Relaxed crystal structures

Hf4C3 (Cmmm), relaxed in r2SCAN:
{"group": "Cmmm", "cell": {"a": 6.58, "b": 9.199, "c": 3.281}, "sites": [["Hf", "4g", 0.2621, 0, 0], ["Hf", "4j", 0, 0.2544, 0.5], ["C", "2c", 0.5, 0, 0.5], ["C", "4e", 0.25, 0.25, 0]]}

Hf4C3 (R-3m), no spin, relaxed in r2SCAN:
{"group": "R-3m", "cell": {"a": 3.29, "c": 31.845}, "sites": [["Hf", "6c", 0, 0, 0.1226], ["Hf", "6c", 0, 0, 0.2926], ["C", "3a", 0, 0, 0], ["C", "6c", 0, 0, 0.4189]]}

Ta4C3 (R-3m), relaxed in PBEsol:
{"group": "R-3m", "cell": {"a": 3.109, "c": 30.421}, "sites": [["Ta", "6c", 0, 0, 0.125], ["Ta", "6c", 0, 0, 0.3772], ["C", "3a", 0, 0, 0], ["C", "6c", 0, 0, 0.2478]]}

Ta4C3 (C2/m), relaxed in r2SCAN:
{"group": "C2/m", "cell": {"a": 10.367, "b": 3.132, "c": 5.407, "beta": 100.35}, "sites": [["Ta", "4i", 0.1257, 0, 0.3786], ["Ta", "4i", 0.3709, 0, 0.1283], ["C", "4i", 0.7534, 0, 0.2526], ["C", "2d", 0.5, 0, 0.5]]}

Th4C3 (Pm-3m), relaxed in PBEsol:
{"group": "Pm-3m", "cell": {"a": 5.247}, "sites": [["Th", "1a", 0, 0, 0], ["Th", "3c", 0, 0.5, 0.5], ["C", "3d", 0.5, 0, 0]]}

Th4C3 (Pm-3m), no spin, relaxed in r2SCAN:
{"group": "Pm-3m", "cell": {"a": 5.326}, "sites": [["Th", "1a", 0, 0, 0], ["Th", "3c", 0, 0.5, 0.5], ["C", "3d", 0.5, 0, 0]]}

Ta4C3 (P63/mmc), relaxed in PBEsol:
{"group": "P6_3/mmc", "cell": {"a": 3.108, "c": 20.482}, "sites": [["Ta", "4f", "1/3", "2/3", 0.5605], ["Ta", "4f", "1/3", "2/3", 0.1806], ["C", "4e", 0, 0, 0.1187], ["C", "2d", "1/3", "2/3", 0.75]]}

Zr4C3 (C2/c), relaxed in r2SCAN:
{"group": "C2/c", "cell": {"a": 6.656, "b": 13.367, "c": 5.786, "beta": 125.18}, "sites": [["Zr", "8f", 0.2677, 0.0671, 0.7729], ["Zr", "8f", 0.2433, 0.3074, 0.7497], ["C", "4e", 0, 0.3157, 0.25], ["C", "4e", 0, 0.5621, 0.25], ["C", "4e", 0, 0.8129, 0.25]]}

Zr4C3 (C2/m), relaxed in PBEsol:
{"group": "C2/m", "cell": {"a": 10.934, "b": 3.321, "c": 5.714, "beta": 100.1}, "sites": [["Zr", "4i", 0.1252, 0, 0.3861], ["Zr", "4i", 0.3668, 0, 0.1333], ["C", "4i", 0.7518, 0, 0.2471], ["C", "2d", 0.5, 0, 0.5]]}

Hf4C3 (C2/m), relaxed in r2SCAN:
{"group": "C2/m", "cell": {"a": 10.851, "b": 3.299, "c": 5.663, "beta": 100.23}, "sites": [["Hf", "4i", 0.125, 0, 0.3855], ["Hf", "4i", 0.3665, 0, 0.1337], ["C", "4i", 0.7511, 0, 0.2474], ["C", "2d", 0.5, 0, 0.5]]}
